Relaxed point defects in MgCuAs (Pnma)

Each is one defect in a periodic cell, named by the atoms that it adds and removes. Nearby atoms may have rearranged, and its site needn't be the most stable one. Unless it was free, the lattice is the bulk crystal's, which may come from another functional.

Cu in place of one As atom (As31Cu33Mg32, charge -4), relaxed in r2SCAN:
96
Lattice="0 7.913 -7.3456 0 -7.913 -7.3456 -13.4439 0 0" pbc="T T T"
Cu -4.247 -1.012 -13.267
Mg -8.76 0.987 -13.273
As -0.063 -1.033 -12.905
As -6.717 -0.992 -12.847
Cu -10.898 -0.977 -12.471
Mg -1.882 0.99 -12.308
Cu -12.546 0.976 -11.562
Cu -12.55 -2.926 -11.525
Mg -5.318 -2.936 -11.451
Mg -5.342 0.995 -11.429
As -10.074 -3.021 -11.19
Cu -10.127 0.977 -11.208
As -3.427 -0.979 -10.886
As -3.423 2.959 -10.886
Mg -8.38 -0.765 -10.711
Mg -8.373 2.72 -10.722
Cu -0.876 -0.967 -10.515
Cu -0.875 2.952 -10.507
Mg -11.51 -4.923 -9.762
Mg -11.365 -0.794 -9.818
Mg -11.364 2.753 -9.825
Cu -2.422 -2.935 -9.572
Cu -2.501 0.993 -9.55
Cu -2.433 4.921 -9.568
As -6.751 -2.956 -9.211
As -13.395 -2.934 -9.163
As -13.4 4.918 -9.157
As -6.75 4.92 -9.212
As -6.691 0.984 -9.114
As -0.045 0.992 -9.14
Cu -9.313 0.982 -8.889
Cu -9.255 -2.928 -8.844
Cu -9.251 4.905 -8.843
Mg -4.844 -4.926 -8.595
Mg -4.832 -0.971 -8.613
Mg -4.828 2.946 -8.611
Cu -7.675 -1.001 -7.903
Cu -7.662 2.97 -7.895
Cu -7.605 -4.962 -7.839
Mg -1.444 -4.912 -7.769
Mg -1.405 -0.972 -7.761
Mg -1.409 2.953 -7.757
Cu -7.606 6.933 -7.832
Mg -1.443 6.893 -7.767
As -10.107 -4.916 -7.558
As -10.107 6.89 -7.554
As -10.155 -1.006 -7.427
As -10.145 2.977 -7.43
As -3.299 -6.928 -7.204
As -3.301 -2.912 -7.223
As -3.308 4.89 -7.219
As -3.301 0.985 -7.146
Mg -11.972 -2.987 -6.885
Cu -5.804 -2.952 -6.855
Mg -11.984 0.982 -6.927
Mg -11.968 4.943 -6.888
Cu -5.819 4.944 -6.856
Mg -11.865 -6.932 -6.768
Cu -5.829 -6.93 -6.832
Cu -5.785 0.997 -6.782
Mg -8.662 -2.999 -6.08
Mg -8.627 0.991 -6.126
Mg -8.659 4.974 -6.077
Cu -4.229 -4.915 -5.917
Cu -4.272 -0.989 -5.874
Cu -4.254 2.966 -5.869
As -0.064 -4.921 -5.562
As -6.705 -4.936 -5.51
As -6.746 -1.006 -5.505
As -0.012 -0.988 -5.491
As -0.005 2.947 -5.493
As -6.736 2.991 -5.498
Cu -10.881 -4.991 -5.134
Cu -10.973 -0.982 -5.089
Cu -10.958 2.921 -5.089
Mg -1.901 -2.984 -4.963
Mg -1.898 4.949 -4.961
Mg -1.865 0.986 -4.92
Cu -12.556 -3.037 -4.17
Cu -12.442 0.976 -4.158
Mg -5.318 -2.992 -4.108
Mg -5.27 0.992 -4.1
As -10.079 -2.938 -3.845
As -9.893 0.979 -3.792
As -3.415 -1.002 -3.509
As -3.409 2.982 -3.505
Mg -8.176 -1.041 -3.231
Mg -8.177 2.998 -3.234
Cu -0.885 -1 -3.116
Cu -0.879 2.974 -3.117
Mg -11.509 -1.027 -2.417
Cu -2.405 0.991 -2.205
As -6.668 0.979 -1.857
As -13.358 0.989 -1.787
Cu -9.138 0.987 -1.403
Mg -4.844 -1.021 -1.256

Cu in place of one Mg atom (As32Cu33Mg31, charge -1), relaxed in r2SCAN:
96
Lattice="0 7.913 -7.3456 0 -7.913 -7.3456 -13.4439 0 0" pbc="T T T"
Mg -8.711 0.99 -13.473
Cu -4.236 -0.982 -13.237
As -0.035 -1.063 -12.84
As -6.72 -0.974 -12.85
Cu -11.031 -0.885 -12.587
Mg -1.908 0.99 -12.287
Cu -12.481 -3.011 -11.523
Mg -5.268 -2.953 -11.452
Cu -12.56 0.987 -11.534
Mg -5.283 0.993 -11.447
As -10.003 -2.958 -11.176
As -10.022 0.987 -11.174
As -3.41 -0.979 -10.865
As -3.408 2.964 -10.864
Mg -8.159 -0.989 -10.604
Mg -8.158 2.96 -10.604
Cu -0.894 -0.971 -10.489
Cu -0.887 2.96 -10.494
Mg -11.506 -0.991 -9.793
Mg -11.505 2.967 -9.791
Mg -11.509 -4.982 -9.724
Cu -2.452 -2.961 -9.554
Cu -2.45 4.951 -9.555
Cu -2.454 0.995 -9.547
As -13.413 -2.96 -9.172
As -6.676 -2.956 -9.207
As -13.412 0.995 -9.162
As -6.708 0.986 -9.187
As -13.413 4.949 -9.173
As -6.679 4.926 -9.208
Cu -9.163 -2.982 -8.794
Cu -9.195 0.988 -8.809
Cu -9.166 4.956 -8.793
Mg -4.815 -4.949 -8.614
Mg -4.808 -0.992 -8.613
Mg -4.808 2.969 -8.612
Cu -7.593 -4.937 -7.861
Cu -7.614 -0.999 -7.862
Cu -7.614 2.974 -7.861
Cu -7.596 6.907 -7.862
Mg -1.419 -4.944 -7.76
Mg -1.424 -0.989 -7.763
Mg -1.421 2.978 -7.765
Mg -1.42 6.931 -7.758
As -10.089 -4.938 -7.528
As -10.126 -0.988 -7.511
As -10.126 2.965 -7.51
As -10.092 6.917 -7.526
As -3.319 -6.923 -7.199
As -3.304 -2.965 -7.19
As -3.303 0.99 -7.183
As -3.304 4.944 -7.191
Cu -5.845 -6.921 -6.851
Mg -11.961 -2.991 -6.937
Mg -11.982 0.983 -6.919
Mg -11.961 4.96 -6.936
Cu -5.818 -2.968 -6.833
Cu -5.816 0.993 -6.832
Cu -5.82 4.954 -6.835
Cu -12.827 -6.939 -6.719
Mg -8.63 -2.993 -6.1
Mg -8.618 0.991 -6.098
Mg -8.631 4.975 -6.099
Cu -4.234 -4.947 -5.89
Cu -4.245 -0.988 -5.887
Cu -4.245 2.971 -5.887
As -6.719 -4.952 -5.503
As -0.032 -4.886 -5.5
As -6.729 -0.989 -5.503
As -0.006 -0.996 -5.512
As -6.728 2.976 -5.502
As -0.005 2.959 -5.514
Cu -11.027 -5.056 -5.243
Cu -10.954 -1.004 -5.135
Cu -10.954 2.968 -5.136
Mg -1.904 -2.949 -4.93
Mg -1.896 0.989 -4.927
Mg -1.907 4.923 -4.93
Cu -12.481 -2.941 -4.178
Cu -12.536 0.98 -4.188
Mg -5.267 -2.973 -4.106
Mg -5.277 0.993 -4.101
As -10.003 -2.984 -3.83
As -10.021 0.986 -3.847
As -3.41 -0.987 -3.522
As -3.409 2.97 -3.521
Mg -8.168 -1.006 -3.24
Mg -8.167 2.976 -3.239
Cu -0.882 -0.957 -3.126
Cu -0.879 2.951 -3.127
Mg -11.512 -0.955 -2.376
Cu -2.418 0.996 -2.207
As -6.712 0.984 -1.864
As -13.397 0.995 -1.773
Cu -9.205 0.988 -1.478
Mg -4.817 -0.989 -1.27

One Cu vacancy (As64Cu63Mg64, charge -1), relaxed in r2SCAN:
191
Lattice="13.4439 -7.913 0 -13.4439 -7.913 0 0 -7.913 -14.6912" pbc="T T T"
As -3.321 -18.783 -14.544
As -3.31 -14.837 -14.542
As 10.159 -14.837 -14.508
As -3.32 -10.89 -14.544
Mg 1.413 -18.81 -14.251
Mg 1.446 -14.839 -14.261
Mg 1.413 -10.867 -14.25
Cu -5.828 -18.794 -14.175
Cu 7.616 -18.794 -14.175
Cu -5.825 -14.838 -14.174
Cu 7.64 -14.838 -14.171
Mg -12.04 -14.839 -14.08
Mg 4.809 -18.794 -13.427
Mg -8.635 -14.838 -13.425
Mg 4.817 -14.838 -13.427
Mg 4.809 -10.882 -13.426
Cu -4.234 -16.812 -13.229
Cu 9.219 -16.819 -13.232
Cu -4.234 -12.862 -13.23
Cu 9.219 -12.855 -13.232
As 0.001 -16.817 -12.852
As 0.001 -12.86 -12.851
As 0.02 -20.782 -12.819
As -6.723 -16.815 -12.845
As 6.723 -16.814 -12.849
As -6.722 -12.862 -12.846
As 6.723 -12.864 -12.849
As 0.021 -8.895 -12.818
Cu 2.513 -20.739 -12.488
Cu 2.49 -16.822 -12.479
Cu 2.49 -12.856 -12.478
Cu 2.515 -8.938 -12.487
Mg -1.881 -18.811 -12.302
Mg -1.902 -14.838 -12.279
Mg 11.67 -14.838 -12.255
Mg -1.88 -10.864 -12.302
Cu 0.921 -18.808 -11.506
Cu 0.902 -14.84 -11.529
Cu 0.923 -10.871 -11.506
Mg -5.279 -18.792 -11.439
Mg -5.271 -14.838 -11.438
Mg 8.194 -14.838 -11.444
Mg -5.279 -10.884 -11.439
As 3.42 -18.786 -11.159
As -10.096 -14.838 -11.219
As 3.408 -14.838 -11.167
As 3.421 -10.89 -11.159
As -3.394 -16.817 -10.87
As -3.393 -12.859 -10.87
As 10.039 -12.842 -10.872
As -3.405 -8.92 -10.872
Mg 5.291 -16.821 -10.598
Mg -8.184 -12.902 -10.61
Mg 5.292 -12.855 -10.598
Mg 5.259 -8.861 -10.61
Cu -0.906 -20.759 -10.485
Cu -0.887 -16.82 -10.49
Cu -0.886 -12.853 -10.49
Cu -0.907 -8.914 -10.485
Mg -11.593 -12.986 -9.832
Mg 1.85 -8.777 -9.833
Mg 1.918 -16.823 -9.748
Mg 1.918 -12.854 -9.749
Cu -2.472 -18.794 -9.554
Cu -2.476 -14.837 -9.553
Cu -2.472 -10.88 -9.554
Cu -2.505 -6.924 -9.589
As 0.01 -18.792 -9.16
As -6.696 -14.837 -9.184
As 0.014 -14.838 -9.167
As 6.734 -14.837 -9.194
As -6.716 -10.89 -9.19
As 0.011 -10.882 -9.16
As 6.728 -10.871 -9.19
As -0.023 -6.924 -9.198
Cu -9.201 -14.838 -8.839
Cu 4.245 -14.839 -8.804
Cu -9.205 -10.894 -8.805
Cu 4.238 -10.87 -8.805
Mg -4.803 -16.818 -8.61
Mg -4.803 -12.857 -8.611
Mg 8.633 -12.85 -8.615
Mg -4.81 -8.912 -8.615
Cu -7.625 -12.868 -7.873
Cu 5.834 -12.854 -7.862
Cu -7.61 -8.908 -7.862
Cu 5.818 -8.894 -7.873
Mg -1.431 -16.819 -7.763
Mg -1.431 -12.854 -7.763
Mg 12.02 -12.893 -7.766
Mg -1.424 -8.868 -7.766
As 3.324 -16.817 -7.49
As -10.151 -12.877 -7.534
As 3.324 -12.861 -7.491
As 3.293 -8.888 -7.535
As -3.308 -14.836 -7.188
As -3.312 -10.876 -7.19
As 10.132 -10.884 -7.189
As -3.333 -6.923 -7.204
Mg 1.441 -14.839 -6.91
Mg -11.997 -10.891 -6.928
Mg 1.447 -10.874 -6.928
Mg 1.382 -6.925 -6.944
Cu -5.826 -14.837 -6.828
Cu 7.609 -14.837 -6.827
Cu -5.829 -10.884 -6.83
Cu 7.615 -10.879 -6.83
Mg 4.814 -14.838 -6.077
Mg -8.638 -10.896 -6.092
Mg 4.806 -10.867 -6.092
Mg 4.785 -6.925 -6.104
Cu -4.236 -12.858 -5.883
Cu 9.203 -12.86 -5.885
Cu -4.24 -8.9 -5.885
Cu 9.208 -8.902 -5.883
As -0.002 -16.813 -5.504
As -6.733 -12.864 -5.507
As -0.002 -12.864 -5.505
As 6.713 -12.856 -5.497
As -6.731 -8.908 -5.498
As -0.009 -8.909 -5.504
As 6.711 -8.899 -5.508
As -0.009 -4.941 -5.504
Cu 2.484 -8.894 -5.154
Cu 2.484 -4.957 -5.153
Cu 2.485 -16.817 -5.126
Cu 2.485 -12.86 -5.127
Mg -1.908 -14.838 -4.923
Mg -1.908 -10.888 -4.931
Mg 11.536 -10.875 -4.931
Mg -1.916 -6.924 -4.94
Cu 0.892 -14.839 -4.161
Cu 0.901 -10.883 -4.19
Cu 0.894 -6.926 -4.196
Cu 0.901 -2.97 -4.189
Mg -5.28 -14.838 -4.096
Mg -5.277 -10.886 -4.099
Mg 8.167 -10.876 -4.099
Mg -5.284 -6.925 -4.098
As 3.407 -14.838 -3.815
As -10.037 -10.889 -3.83
As 3.407 -10.873 -3.83
As 3.408 -6.925 -3.824
As -3.395 -12.867 -3.518
As -3.401 -8.902 -3.523
As 10.049 -8.896 -3.518
As -3.401 -4.947 -3.523
Mg 5.29 -8.9 -3.251
Mg 5.29 -4.95 -3.25
Mg 5.283 -12.854 -3.244
Mg -8.16 -8.908 -3.244
Cu -0.883 -16.802 -3.129
Cu -0.883 -12.872 -3.13
Cu -0.892 -8.901 -3.148
Cu -0.892 -4.946 -3.147
Mg 1.913 -12.867 -2.391
Mg -11.531 -8.895 -2.39
Mg 1.919 -8.903 -2.412
Mg 1.919 -4.947 -2.411
Cu -2.451 -14.837 -2.18
Cu -2.475 -10.885 -2.206
Cu -2.477 -6.924 -2.211
Cu -2.475 -2.963 -2.206
As 0.03 -14.837 -1.775
As -6.706 -10.888 -1.85
As 0.012 -10.877 -1.829
As 6.738 -10.873 -1.85
As -6.711 -6.924 -1.844
As 0.013 -6.924 -1.823
As 6.741 -6.924 -1.841
As 0.012 -2.972 -1.829
Cu -9.199 -10.886 -1.462
Cu 4.245 -10.879 -1.463
Cu 4.245 -6.926 -1.46
Cu -9.203 -6.926 -1.449
Mg -4.79 -12.867 -1.256
Mg -4.807 -8.904 -1.265
Mg 8.654 -8.895 -1.256
Mg -4.807 -4.945 -1.265
Cu -7.607 -8.909 -0.516
Cu 5.837 -8.902 -0.516
Cu -7.607 -4.941 -0.516
Cu 5.837 -4.949 -0.516
Mg -1.406 -12.836 -0.377
Mg -1.432 -8.901 -0.416
Mg 12.039 -8.924 -0.376
Mg -1.432 -4.947 -0.416
As 3.327 -12.851 -0.157
As -10.116 -8.913 -0.157
As 3.32 -8.906 -0.152
As 3.32 -4.946 -0.152
